Relaxed structures from a DFT study of the bcc Mo(110) / 7.1 F atoms per nm² / bcc Mo(110) junction

They can include metastable forms and reference structures, such as a clean host or a free molecule. Learned potentials proposed many of the starting structures, and made any amorphous part.

The stack (F4Mo78), relaxed in r2SCAN under constraints:
82
Lattice="7.7178 0 0 2.5726 7.2764 0 0 0 34" pbc="T T F"
Mo 3.859 0 6.5
Mo 1.286 0.91 6.5
Mo 6.432 1.819 6.5
Mo 3.859 2.729 6.5
Mo 1.286 3.638 6.5
Mo 6.432 4.548 6.5
Mo 3.859 5.457 6.5
Mo 9.004 6.367 6.5
Mo 0 0 8.728
Mo 5.145 0.91 8.728
Mo 2.573 1.819 8.728
Mo 7.718 2.729 8.728
Mo 5.145 3.638 8.728
Mo 2.573 4.548 8.728
Mo 7.718 5.457 8.728
Mo 5.145 6.367 8.728
Mo 1.288 0.915 10.953
Mo 6.431 1.818 10.961
Mo 3.858 2.727 10.957
Mo 9 3.641 10.956
Mo 6.436 4.545 10.956
Mo 3.86 5.459 10.957
Mo 9.005 6.368 10.961
Mo 6.43 7.271 10.953
Mo 5.159 0.929 13.188
Mo 2.576 1.822 13.173
Mo 7.719 2.722 13.203
Mo 5.155 3.652 13.193
Mo 2.563 4.534 13.193
Mo 7.716 5.464 13.203
Mo 5.142 6.364 13.173
Mo 10.277 7.257 13.189
Mo 3.845 0.029 15.372
Mo 1.301 0.881 15.372
Mo 6.451 1.827 15.376
Mo 3.845 2.736 15.406
Mo 1.276 3.607 15.372
Mo 6.443 4.579 15.372
Mo 3.873 5.45 15.406
Mo 8.986 6.359 15.376
Mo 4.9 0.918 17.678
Mo 2.55 1.736 17.68
F 6.866 1.962 17.68
F 8.717 3.485 17.679
Mo 4.965 3.587 17.68
Mo 2.752 4.599 17.68
F 6.719 4.701 17.677
F 8.57 6.224 17.682
Mo 5.168 6.45 17.68
Mo 2.818 7.268 17.678
Mo 3.842 0.032 19.983
Mo 1.303 0.877 19.983
Mo 6.452 1.827 19.975
Mo 3.843 2.735 19.951
Mo 1.28 3.6 19.981
Mo 6.437 4.586 19.981
Mo 3.875 5.451 19.951
Mo 8.983 6.359 19.975
Mo 5.161 0.929 22.169
Mo 2.578 1.822 22.188
Mo 7.718 2.724 22.153
Mo 5.16 3.651 22.163
Mo 2.558 4.535 22.163
Mo 7.718 5.462 22.153
Mo 5.14 6.364 22.188
Mo 10.274 7.257 22.169
Mo 3.859 0 24.396
Mo 1.287 0.91 24.396
Mo 6.432 1.819 24.396
Mo 3.859 2.729 24.396
Mo 1.287 3.638 24.396
Mo 6.432 4.548 24.396
Mo 3.859 5.457 24.396
Mo 9.004 6.367 24.396
Mo 0 0 26.624
Mo 5.145 0.91 26.624
Mo 2.573 1.819 26.624
Mo 7.718 2.729 26.624
Mo 5.145 3.638 26.624
Mo 2.573 4.548 26.624
Mo 7.718 5.457 26.624
Mo 5.145 6.367 26.624

The stack (F4Mo79), relaxed in r2SCAN under constraints:
83
Lattice="7.7178 0 0 2.5726 7.2764 0 0 0 34" pbc="T T F"
Mo 3.859 0 6.5
Mo 1.286 0.91 6.5
Mo 6.432 1.819 6.5
Mo 3.859 2.729 6.5
Mo 1.286 3.638 6.5
Mo 6.432 4.548 6.5
Mo 3.859 5.457 6.5
Mo 9.004 6.367 6.5
Mo 0 0 8.728
Mo 5.145 0.91 8.728
Mo 2.573 1.819 8.728
Mo 7.718 2.729 8.728
Mo 5.145 3.638 8.728
Mo 2.573 4.548 8.728
Mo 7.718 5.457 8.728
Mo 5.145 6.367 8.728
Mo 3.86 2.728 10.912
Mo 9.001 6.372 10.926
Mo 1.274 0.901 10.968
Mo 6.437 1.801 10.968
Mo 1.288 3.644 10.971
Mo 6.446 4.553 10.968
Mo 3.853 5.456 10.973
Mo 6.447 7.266 10.972
Mo 5.199 0.831 13.142
Mo 2.431 1.671 13.091
Mo 5.336 3.724 13.093
Mo 2.498 4.652 13.154
Mo 7.685 0 13.25
Mo 7.721 2.741 13.26
Mo 7.733 5.487 13.252
Mo 5.131 6.368 13.253
F 3.551 3.166 14.071
F 4.669 1.582 14.997
Mo 1.24 0.869 15.619
Mo 8.923 3.786 15.551
Mo 6.487 4.579 15.618
Mo 3.746 5.586 15.55
Mo 9.02 6.347 15.599
Mo 6.633 1.777 15.661
Mo 6.408 7.071 15.667
F 2.72 2.299 15.976
F 4.646 3.661 15.978
Mo 7.733 2.702 17.901
Mo 7.722 5.423 17.907
Mo 5.169 6.346 17.904
Mo 2.602 7.261 17.905
Mo 5.2 0.835 17.967
Mo 2.645 1.783 18.007
Mo 5.155 3.555 18.01
Mo 2.55 4.584 17.95
Mo 3.88 5.439 20.149
Mo 9.029 6.33 20.146
Mo 1.306 0.885 20.151
Mo 6.462 1.784 20.16
Mo 3.878 2.7 20.161
Mo 1.3 3.615 20.15
Mo 6.447 4.518 20.151
Mo 6.457 7.24 20.159
Mo 5.166 0.882 22.382
Mo 2.592 1.792 22.387
Mo 7.738 2.701 22.38
Mo 5.166 3.611 22.387
Mo 2.593 4.519 22.379
Mo 7.741 5.432 22.385
Mo 5.165 6.339 22.378
Mo 2.591 7.246 22.385
Mo 1.307 0.881 24.612
Mo 6.453 1.79 24.612
Mo 3.88 2.7 24.612
Mo 1.307 3.609 24.612
Mo 6.453 4.519 24.612
Mo 3.88 5.429 24.612
Mo 9.025 6.338 24.612
Mo 6.453 7.248 24.612
Mo 5.166 0.881 26.839
Mo 2.594 1.79 26.839
Mo 7.739 2.7 26.839
Mo 5.166 3.609 26.839
Mo 2.594 4.519 26.839
Mo 7.739 5.429 26.839
Mo 5.166 6.338 26.839
Mo 2.594 7.248 26.839

The stack (F4Mo79), relaxed in r2SCAN under constraints:
83
Lattice="7.7178 0 0 2.5726 7.2764 0 0 0 34" pbc="T T F"
Mo 3.859 0 6.5
Mo 1.286 0.91 6.5
Mo 6.432 1.819 6.5
Mo 3.859 2.729 6.5
Mo 1.286 3.638 6.5
Mo 6.432 4.548 6.5
Mo 3.859 5.457 6.5
Mo 9.004 6.367 6.5
Mo 0 0 8.728
Mo 5.145 0.91 8.728
Mo 2.573 1.819 8.728
Mo 7.718 2.729 8.728
Mo 5.145 3.638 8.728
Mo 2.573 4.548 8.728
Mo 7.718 5.457 8.728
Mo 5.145 6.367 8.728
Mo 3.854 0.004 10.949
Mo 6.434 4.547 10.95
Mo 1.284 0.908 10.957
Mo 6.429 1.821 10.961
Mo 3.859 2.729 10.96
Mo 1.285 3.635 10.966
Mo 3.857 5.46 10.959
Mo 9.005 6.358 10.95
Mo 7.714 0.006 13.202
Mo 5.163 0.882 13.172
Mo 2.585 1.814 13.187
Mo 7.716 2.736 13.2
Mo 5.138 3.642 13.197
Mo 2.56 4.551 13.205
Mo 7.707 5.471 13.167
Mo 5.157 6.339 13.175
Mo 1.314 0.799 15.319
Mo 3.923 2.663 15.303
Mo 8.924 3.741 15.353
Mo 6.454 7.239 15.411
Mo 6.374 1.828 15.46
Mo 6.439 4.534 15.457
Mo 3.854 5.5 15.453
Mo 9.016 6.346 15.453
F 1.346 2.247 16.805
F 3.317 3.025 17.267
Mo 5.235 0.841 17.595
Mo 5.191 6.294 17.632
Mo 5.175 3.806 17.827
Mo 7.67 5.534 17.812
Mo 10.164 7.266 17.803
Mo 7.531 2.952 18.032
Mo 2.434 4.778 18
F 1.73 0.776 18.354
F 3.697 1.549 18.814
Mo 6.389 1.964 20.166
Mo 8.881 3.83 20.215
Mo 6.32 4.721 20.176
Mo 3.765 5.57 20.175
Mo 8.897 6.537 20.171
Mo 3.841 0.053 20.265
Mo 1.123 1.127 20.318
Mo 3.729 2.985 20.308
Mo 7.628 0.152 22.433
Mo 5.046 1.058 22.434
Mo 2.467 1.975 22.444
Mo 5.051 3.789 22.425
Mo 5.059 6.518 22.426
Mo 7.603 2.907 22.457
Mo 2.463 4.727 22.454
Mo 7.63 5.601 22.46
Mo 3.761 0.155 24.67
Mo 1.189 1.065 24.67
Mo 6.334 1.974 24.67
Mo 3.761 2.884 24.67
Mo 8.906 3.793 24.67
Mo 6.334 4.703 24.67
Mo 3.761 5.613 24.67
Mo 8.906 6.522 24.67
Mo 7.62 0.155 26.898
Mo 5.048 1.065 26.898
Mo 2.475 1.974 26.898
Mo 7.62 2.884 26.898
Mo 5.048 3.793 26.898
Mo 2.475 4.703 26.898
Mo 7.62 5.613 26.898
Mo 5.048 6.522 26.898

The stack (F4Mo78), relaxed in r2SCAN under constraints:
82
Lattice="7.7178 0 0 2.5726 7.2764 0 0 0 34" pbc="T T F"
Mo 3.859 0 6.5
Mo 1.286 0.91 6.5
Mo 6.432 1.819 6.5
Mo 3.859 2.729 6.5
Mo 1.286 3.638 6.5
Mo 6.432 4.548 6.5
Mo 3.859 5.457 6.5
Mo 9.004 6.367 6.5
Mo 0 0 8.728
Mo 5.145 0.91 8.728
Mo 2.573 1.819 8.728
Mo 7.718 2.729 8.728
Mo 5.145 3.638 8.728
Mo 2.573 4.548 8.728
Mo 7.718 5.457 8.728
Mo 5.145 6.367 8.728
Mo 1.273 0.903 10.941
Mo 6.433 1.815 10.947
Mo 3.855 0.005 10.954
Mo 3.871 2.737 10.968
Mo 1.292 3.633 10.953
Mo 6.425 4.537 10.962
Mo 3.852 5.451 10.952
Mo 8.991 6.36 10.966
Mo 5.155 6.383 13.135
Mo 5.156 0.901 13.187
Mo 2.577 1.835 13.194
Mo 7.75 2.733 13.173
Mo 5.174 3.663 13.171
Mo 2.567 4.572 13.201
Mo 7.707 5.443 13.195
Mo 10.285 7.274 13.166
Mo 3.694 2.636 15.344
Mo 3.889 0.061 15.353
Mo 1.237 0.873 15.424
Mo 6.512 1.711 15.43
F 5.533 3.558 15.405
Mo 3.772 5.532 15.371
Mo 9.015 6.33 15.413
Mo 8.978 3.603 15.455
F 5.816 5.532 16.204
Mo 5.197 0.832 17.709
Mo 2.487 1.724 17.717
Mo 7.736 2.613 17.711
F 4.228 2.973 17.668
Mo 2.509 4.616 17.721
Mo 7.838 5.471 17.733
Mo 10.275 7.267 17.734
Mo 5.017 6.492 17.841
F 6.229 4.103 17.867
Mo 1.241 0.926 20.011
Mo 6.417 1.744 20.019
Mo 3.853 2.729 19.996
Mo 8.985 3.608 19.972
Mo 6.357 4.499 20.009
Mo 3.809 5.476 19.996
Mo 8.954 6.332 19.96
Mo 6.393 7.257 19.957
Mo 5.116 0.885 22.205
Mo 2.563 1.816 22.193
Mo 7.686 2.72 22.218
Mo 5.116 3.624 22.188
Mo 2.534 4.54 22.205
Mo 7.674 5.43 22.195
Mo 5.115 6.359 22.207
Mo 10.263 7.263 22.222
Mo 1.253 0.895 24.432
Mo 6.399 1.804 24.432
Mo 3.826 2.714 24.432
Mo 8.971 3.623 24.432
Mo 6.399 4.533 24.432
Mo 3.826 5.443 24.432
Mo 8.971 6.352 24.432
Mo 6.399 7.262 24.432
Mo 5.112 0.895 26.66
Mo 2.54 1.804 26.66
Mo 7.685 2.714 26.66
Mo 5.112 3.623 26.66
Mo 2.54 4.533 26.66
Mo 7.685 5.443 26.66
Mo 5.112 6.352 26.66
Mo 10.258 7.262 26.66

The stack (F4Mo79), relaxed in r2SCAN under constraints:
83
Lattice="7.7178 0 0 2.5726 7.2764 0 0 0 34" pbc="T T F"
Mo 3.859 0 6.5
Mo 1.286 0.91 6.5
Mo 6.432 1.819 6.5
Mo 3.859 2.729 6.5
Mo 1.286 3.638 6.5
Mo 6.432 4.548 6.5
Mo 3.859 5.457 6.5
Mo 9.004 6.367 6.5
Mo 0 0 8.728
Mo 5.145 0.91 8.728
Mo 2.573 1.819 8.728
Mo 7.718 2.729 8.728
Mo 5.145 3.638 8.728
Mo 2.573 4.548 8.728
Mo 7.718 5.457 8.728
Mo 5.145 6.367 8.728
Mo 3.866 2.731 10.95
Mo 6.438 4.537 10.946
Mo 3.852 5.462 10.947
Mo 3.853 0.004 10.954
Mo 1.286 0.911 10.957
Mo 6.429 1.82 10.969
Mo 9 3.644 10.964
Mo 9.002 6.369 10.963
Mo 5.179 6.326 13.14
Mo 0.004 0.003 13.184
Mo 5.142 0.927 13.214
Mo 2.567 1.831 13.195
Mo 7.694 2.741 13.214
Mo 5.135 3.66 13.176
Mo 2.575 4.527 13.19
Mo 7.706 5.476 13.203
Mo 1.438 0.823 15.227
Mo 9.045 6.277 15.345
Mo 6.271 1.878 15.401
Mo 3.876 5.458 15.405
Mo 3.815 0.041 15.46
Mo 3.876 2.747 15.472
Mo 9.002 3.743 15.454
Mo 6.422 4.583 15.474
F 8.087 1.897 16.618
F 6.522 0.31 16.99
Mo 2.603 4.539 17.595
Mo 5.189 6.417 17.647
Mo 5.091 3.845 17.82
Mo 2.625 2.016 17.884
Mo 7.608 5.637 17.865
Mo 4.962 1.234 18.06
Mo 7.554 3.201 18.128
F 1.147 0.579 18.257
F 2.247 6.285 18.66
Mo 3.723 0.259 20.191
Mo 6.248 2.138 20.234
Mo 3.683 3.023 20.169
Mo 8.838 3.882 20.213
Mo 6.235 4.872 20.217
Mo 3.725 5.649 20.193
Mo 1.091 1.238 20.286
Mo 8.77 6.709 20.308
Mo 7.559 0.293 22.441
Mo 2.415 2.094 22.433
Mo 4.984 3.93 22.446
Mo 2.411 4.833 22.433
Mo 7.554 5.741 22.441
Mo 4.964 6.65 22.43
Mo 4.956 1.21 22.459
Mo 7.539 3.029 22.456
Mo 3.69 0.286 24.671
Mo 1.117 1.196 24.671
Mo 6.262 2.105 24.671
Mo 3.69 3.015 24.671
Mo 8.835 3.924 24.671
Mo 6.262 4.834 24.671
Mo 3.69 5.744 24.671
Mo 8.835 6.653 24.671
Mo 7.549 0.286 26.899
Mo 4.976 1.196 26.899
Mo 2.403 2.105 26.899
Mo 7.549 3.015 26.899
Mo 4.976 3.924 26.899
Mo 2.403 4.834 26.899
Mo 7.549 5.744 26.899
Mo 4.976 6.653 26.899

The stack (F4Mo78), relaxed in r2SCAN under constraints:
82
Lattice="7.7178 0 0 2.5726 7.2764 0 0 0 34" pbc="T T F"
Mo 3.859 0 6.5
Mo 1.286 0.91 6.5
Mo 6.432 1.819 6.5
Mo 3.859 2.729 6.5
Mo 1.286 3.638 6.5
Mo 6.432 4.548 6.5
Mo 3.859 5.457 6.5
Mo 9.004 6.367 6.5
Mo 0 0 8.728
Mo 5.145 0.91 8.728
Mo 2.573 1.819 8.728
Mo 7.718 2.729 8.728
Mo 5.145 3.638 8.728
Mo 2.573 4.548 8.728
Mo 7.718 5.457 8.728
Mo 5.145 6.367 8.728
Mo 1.276 0.917 10.934
Mo 6.424 1.817 10.943
Mo 3.869 2.722 10.979
Mo 1.3 3.631 10.971
Mo 6.443 4.536 10.955
Mo 3.866 5.452 10.957
Mo 9.01 6.355 10.975
Mo 6.429 7.267 10.971
Mo 7.696 0.016 13.122
Mo 5.174 6.424 13.058
Mo 5.179 0.891 13.218
Mo 2.588 1.792 13.215
Mo 7.744 2.679 13.165
Mo 5.168 3.554 13.182
Mo 2.533 4.463 13.221
Mo 7.773 5.427 13.221
F 5.926 5.213 14.576
F 3.491 6.073 14.633
Mo 6.446 1.761 15.393
Mo 3.809 2.654 15.416
Mo 1.277 3.584 15.414
Mo 3.934 0.019 15.502
Mo 1.298 0.912 15.526
Mo 9.032 6.36 15.516
F 6.817 3.85 16.265
F 4.392 4.729 16.339
Mo 5.153 0.881 17.707
Mo 2.563 1.781 17.701
Mo 2.538 4.521 17.692
Mo 7.782 5.488 17.702
Mo 5.149 6.398 17.73
Mo 2.573 7.272 17.746
Mo 7.758 2.655 17.801
Mo 5.144 3.528 17.864
Mo 3.884 2.686 19.946
Mo 1.304 3.595 19.942
Mo 9.01 6.318 19.942
Mo 6.44 7.23 19.938
Mo 1.314 0.858 19.971
Mo 6.466 1.756 19.984
Mo 6.444 4.499 19.957
Mo 3.866 5.42 19.954
Mo 5.165 0.854 22.19
Mo 2.592 1.762 22.192
Mo 7.739 2.672 22.191
Mo 5.166 3.586 22.188
Mo 2.595 4.498 22.183
Mo 7.739 5.405 22.182
Mo 5.166 6.312 22.186
Mo 2.596 7.219 22.2
Mo 1.308 0.856 24.416
Mo 6.453 1.765 24.416
Mo 3.88 2.675 24.416
Mo 1.308 3.585 24.416
Mo 6.453 4.494 24.416
Mo 3.88 5.404 24.416
Mo 9.025 6.313 24.416
Mo 6.453 7.223 24.416
Mo 5.167 0.856 26.644
Mo 2.594 1.765 26.644
Mo 7.739 2.675 26.644
Mo 5.167 3.585 26.644
Mo 2.594 4.494 26.644
Mo 7.739 5.404 26.644
Mo 5.167 6.313 26.644
Mo 2.594 7.223 26.644

The stack (F4Mo78), relaxed in r2SCAN under constraints:
82
Lattice="7.7178 0 0 2.5726 7.2764 0 0 0 34" pbc="T T F"
Mo 3.859 0 6.5
Mo 1.286 0.91 6.5
Mo 6.432 1.819 6.5
Mo 3.859 2.729 6.5
Mo 1.286 3.638 6.5
Mo 6.432 4.548 6.5
Mo 3.859 5.457 6.5
Mo 9.004 6.367 6.5
Mo 0 0 8.728
Mo 5.145 0.91 8.728
Mo 2.573 1.819 8.728
Mo 7.718 2.729 8.728
Mo 5.145 3.638 8.728
Mo 2.573 4.548 8.728
Mo 7.718 5.457 8.728
Mo 5.145 6.367 8.728
Mo 3.85 5.451 10.939
Mo 3.86 0.001 10.951
Mo 1.285 0.913 10.952
Mo 6.436 1.813 10.954
Mo 3.862 2.735 10.972
Mo 9.001 3.632 10.954
Mo 6.431 4.544 10.951
Mo 8.992 6.365 10.966
Mo 5.162 6.364 13.134
Mo 5.143 0.918 13.209
Mo 2.558 1.814 13.175
Mo 7.704 2.747 13.208
Mo 5.137 3.65 13.168
Mo 2.556 4.571 13.192
Mo 7.712 5.459 13.201
Mo 2.585 7.268 13.157
Mo 3.844 5.497 15.333
Mo 3.899 0 15.394
Mo 1.29 0.914 15.392
Mo 6.505 1.757 15.351
Mo 3.75 2.728 15.371
Mo 1.303 3.641 15.444
Mo 9.026 6.415 15.413
F 5.79 5.271 16.11
F 5.369 2.88 16.671
Mo 2.554 4.613 17.541
Mo 0.139 0.048 17.719
Mo 2.608 1.754 17.731
Mo 5.177 6.53 17.727
Mo 5.271 0.915 17.79
Mo 7.899 2.631 17.78
Mo 7.962 5.607 17.78
F 6.513 4.225 18.007
F 4.373 4.115 18.482
Mo 3.966 0.003 19.98
Mo 1.398 0.894 20.035
Mo 4.013 2.653 20.021
Mo 1.425 3.6 20.007
Mo 3.94 5.493 20.036
Mo 9.128 6.337 19.966
Mo 6.562 1.752 20.053
Mo 6.598 4.513 20.148
Mo 5.276 0.888 22.248
Mo 2.711 1.809 22.238
Mo 5.285 3.632 22.248
Mo 2.709 4.544 22.228
Mo 7.844 5.444 22.241
Mo 5.266 6.361 22.243
Mo 0.134 0 22.267
Mo 7.861 2.71 22.274
Mo 1.416 0.902 24.477
Mo 6.561 1.812 24.477
Mo 3.989 2.722 24.477
Mo 1.416 3.631 24.477
Mo 6.561 4.541 24.477
Mo 3.989 5.45 24.477
Mo 9.134 6.36 24.477
Mo 6.561 7.269 24.477
Mo 5.275 0.902 26.705
Mo 2.702 1.812 26.705
Mo 7.848 2.722 26.705
Mo 5.275 3.631 26.705
Mo 2.702 4.541 26.705
Mo 7.848 5.45 26.705
Mo 5.275 6.36 26.705
Mo 2.702 7.269 26.705

The stack (F4Mo78), relaxed in r2SCAN under constraints:
82
Lattice="7.7178 0 0 2.5726 7.2764 0 0 0 34" pbc="T T F"
Mo 3.859 0 6.5
Mo 1.286 0.91 6.5
Mo 6.432 1.819 6.5
Mo 3.859 2.729 6.5
Mo 1.286 3.638 6.5
Mo 6.432 4.548 6.5
Mo 3.859 5.457 6.5
Mo 9.004 6.367 6.5
Mo 0 0 8.728
Mo 5.145 0.91 8.728
Mo 2.573 1.819 8.728
Mo 7.718 2.729 8.728
Mo 5.145 3.638 8.728
Mo 2.573 4.548 8.728
Mo 7.718 5.457 8.728
Mo 5.145 6.367 8.728
Mo 6.441 1.816 10.945
Mo 8.995 3.641 10.945
Mo 3.85 5.471 10.949
Mo 9.004 6.367 10.948
Mo 6.44 7.263 10.949
Mo 1.299 0.918 10.977
Mo 3.859 2.729 10.957
Mo 6.419 4.54 10.977
Mo 2.566 1.828 13.128
Mo 5.153 3.63 13.127
Mo 7.697 0.02 13.173
Mo 5.148 0.906 13.179
Mo 7.718 2.729 13.208
Mo 2.57 4.551 13.179
Mo 7.739 5.438 13.173
Mo 5.145 6.367 13.213
Mo 3.776 5.556 15.3
Mo 6.515 7.177 15.301
Mo 1.156 0.921 15.429
Mo 6.562 4.537 15.428
Mo 6.457 1.747 15.451
Mo 8.979 3.71 15.452
Mo 9.004 6.367 15.461
F 3.042 1.834 15.866
F 4.677 3.622 15.866
F 4.328 5.473 17.401
F 5.962 7.261 17.402
Mo 7.692 0.072 17.816
Mo 5.275 0.898 17.839
Mo 7.717 2.729 17.806
Mo 2.442 4.559 17.839
Mo 7.743 5.385 17.816
Mo 2.488 1.918 17.966
Mo 5.227 3.539 17.968
Mo 1.282 0.912 20.089
Mo 6.452 1.799 20.094
Mo 3.858 2.728 20.055
Mo 8.982 3.657 20.094
Mo 6.434 4.544 20.089
Mo 3.851 5.465 20.14
Mo 9.003 6.367 20.059
Mo 6.438 7.268 20.14
Mo 7.708 0.003 22.323
Mo 5.131 0.901 22.29
Mo 2.563 1.832 22.318
Mo 7.717 2.728 22.319
Mo 5.153 3.625 22.318
Mo 2.585 4.556 22.29
Mo 7.726 5.454 22.322
Mo 5.144 6.367 22.31
Mo 3.858 0 24.539
Mo 1.286 0.91 24.539
Mo 6.431 1.819 24.539
Mo 3.858 2.729 24.539
Mo 1.286 3.638 24.539
Mo 6.431 4.548 24.539
Mo 3.858 5.457 24.539
Mo 9.003 6.367 24.539
Mo -0.001 0 26.767
Mo 5.145 0.91 26.767
Mo 2.572 1.819 26.767
Mo 7.717 2.729 26.767
Mo 5.145 3.638 26.767
Mo 2.572 4.548 26.767
Mo 7.717 5.457 26.767
Mo 5.144 6.367 26.767

The stack (F4Mo77), relaxed in r2SCAN under constraints:
81
Lattice="7.7178 0 0 2.5726 7.2764 0 0 0 34" pbc="T T F"
Mo 3.859 0 6.5
Mo 1.286 0.91 6.5
Mo 6.432 1.819 6.5
Mo 3.859 2.729 6.5
Mo 1.286 3.638 6.5
Mo 6.432 4.548 6.5
Mo 3.859 5.457 6.5
Mo 9.004 6.367 6.5
Mo 0 0 8.728
Mo 5.145 0.91 8.728
Mo 2.573 1.819 8.728
Mo 7.718 2.729 8.728
Mo 5.145 3.638 8.728
Mo 2.573 4.548 8.728
Mo 7.718 5.457 8.728
Mo 5.145 6.367 8.728
Mo 6.437 1.823 10.944
Mo 6.42 4.54 10.943
Mo 9.002 6.37 10.948
Mo 1.278 0.903 10.96
Mo 3.848 2.713 10.958
Mo 1.295 3.652 10.96
Mo 3.863 5.458 10.963
Mo 6.431 7.263 10.954
Mo 0.013 0.006 13.136
Mo 5.144 6.355 13.15
Mo 5.147 0.905 13.179
Mo 2.561 1.828 13.178
Mo 7.737 2.77 13.151
Mo 5.117 3.607 13.178
Mo 2.588 4.541 13.186
Mo 7.727 5.462 13.207
F 0.233 0.409 15.218
F 4.836 6.188 15.304
Mo 4.001 0.051 15.393
Mo 6.431 1.913 15.404
Mo 3.805 2.701 15.407
Mo 8.945 3.612 15.39
Mo 6.352 4.45 15.397
Mo 8.921 6.299 15.414
F 3.024 5.979 16.672
F 0.87 0.728 17.62
Mo 2.624 1.846 17.637
Mo 5.096 0.844 17.653
Mo 7.617 2.678 17.651
Mo 5.118 3.55 17.665
Mo 2.472 4.369 17.714
Mo 7.579 5.403 17.661
Mo 5.052 6.186 17.701
Mo 6.298 7.147 19.848
Mo 1.124 0.793 19.895
Mo 6.292 1.705 19.892
Mo 3.739 2.601 19.875
Mo 8.884 3.539 19.878
Mo 6.327 4.435 19.9
Mo 3.749 5.332 19.908
Mo 8.896 6.274 19.873
Mo 5.023 0.805 22.111
Mo 2.445 1.702 22.089
Mo 7.599 2.623 22.115
Mo 5.035 3.535 22.117
Mo 2.454 4.431 22.109
Mo 7.611 5.362 22.093
Mo 5.032 6.261 22.107
Mo 10.184 7.175 22.096
Mo 1.171 0.8 24.333
Mo 6.316 1.709 24.333
Mo 3.743 2.619 24.333
Mo 8.888 3.528 24.333
Mo 6.316 4.438 24.333
Mo 3.743 5.347 24.333
Mo 8.888 6.257 24.333
Mo 6.316 7.166 24.333
Mo 5.029 0.8 26.561
Mo 2.457 1.709 26.561
Mo 7.602 2.619 26.561
Mo 5.029 3.528 26.561
Mo 2.457 4.438 26.561
Mo 7.602 5.347 26.561
Mo 5.029 6.257 26.561
Mo 10.175 7.166 26.561

The stack (F4Mo77), relaxed in r2SCAN under constraints:
81
Lattice="7.7178 0 0 2.5726 7.2764 0 0 0 34" pbc="T T F"
Mo 3.859 0 6.5
Mo 1.286 0.91 6.5
Mo 6.432 1.819 6.5
Mo 3.859 2.729 6.5
Mo 1.286 3.638 6.5
Mo 6.432 4.548 6.5
Mo 3.859 5.457 6.5
Mo 9.004 6.367 6.5
Mo 0 0 8.728
Mo 5.145 0.91 8.728
Mo 2.573 1.819 8.728
Mo 7.718 2.729 8.728
Mo 5.145 3.638 8.728
Mo 2.573 4.548 8.728
Mo 7.718 5.457 8.728
Mo 5.145 6.367 8.728
Mo 9.004 6.366 10.949
Mo 3.855 0.003 10.954
Mo 1.279 0.909 10.96
Mo 6.431 1.821 10.959
Mo 3.857 2.722 10.958
Mo 1.289 3.637 10.958
Mo 6.432 4.547 10.955
Mo 3.866 5.457 10.959
Mo 0.01 0.005 13.196
Mo 5.157 0.895 13.177
Mo 2.591 1.829 13.206
Mo 7.719 2.721 13.198
Mo 5.141 3.638 13.196
Mo 2.556 4.546 13.172
Mo 7.711 5.461 13.178
Mo 5.131 6.372 13.188
Mo 6.446 1.795 15.345
Mo 3.907 2.734 15.32
Mo 8.96 3.662 15.359
Mo 6.394 4.536 15.377
Mo 3.822 5.467 15.372
Mo 9.001 6.346 15.4
Mo 6.4 7.249 15.415
Mo 1.352 0.924 15.471
F 1.421 2.575 17.181
Mo 5.03 0.708 17.632
F 6.71 2.023 17.606
F 3.931 2.762 17.602
F 6.064 4.263 17.617
Mo 2.598 4.526 17.648
Mo 7.792 5.511 17.631
Mo 5.057 6.311 17.636
Mo 2.604 7.194 17.65
Mo 6.38 7.219 19.842
Mo 1.311 0.855 19.867
Mo 6.454 1.762 19.88
Mo 3.83 2.69 19.879
Mo 8.968 3.588 19.897
Mo 6.384 4.492 19.872
Mo 3.809 5.413 19.88
Mo 8.981 6.314 19.858
Mo 5.116 3.58 22.045
Mo 5.136 0.857 22.068
Mo 2.574 1.772 22.068
Mo 7.69 2.672 22.065
Mo 2.529 4.482 22.069
Mo 7.683 5.408 22.068
Mo 5.119 6.308 22.084
Mo 10.27 7.229 22.065
Mo 1.263 0.854 24.295
Mo 6.408 1.764 24.295
Mo 3.835 2.674 24.295
Mo 8.981 3.583 24.295
Mo 6.408 4.493 24.295
Mo 3.835 5.402 24.295
Mo 8.981 6.312 24.295
Mo 6.408 7.221 24.295
Mo 5.122 0.854 26.523
Mo 2.549 1.764 26.523
Mo 7.694 2.674 26.523
Mo 5.122 3.583 26.523
Mo 2.549 4.493 26.523
Mo 7.694 5.402 26.523
Mo 5.122 6.312 26.523
Mo 10.267 7.221 26.523
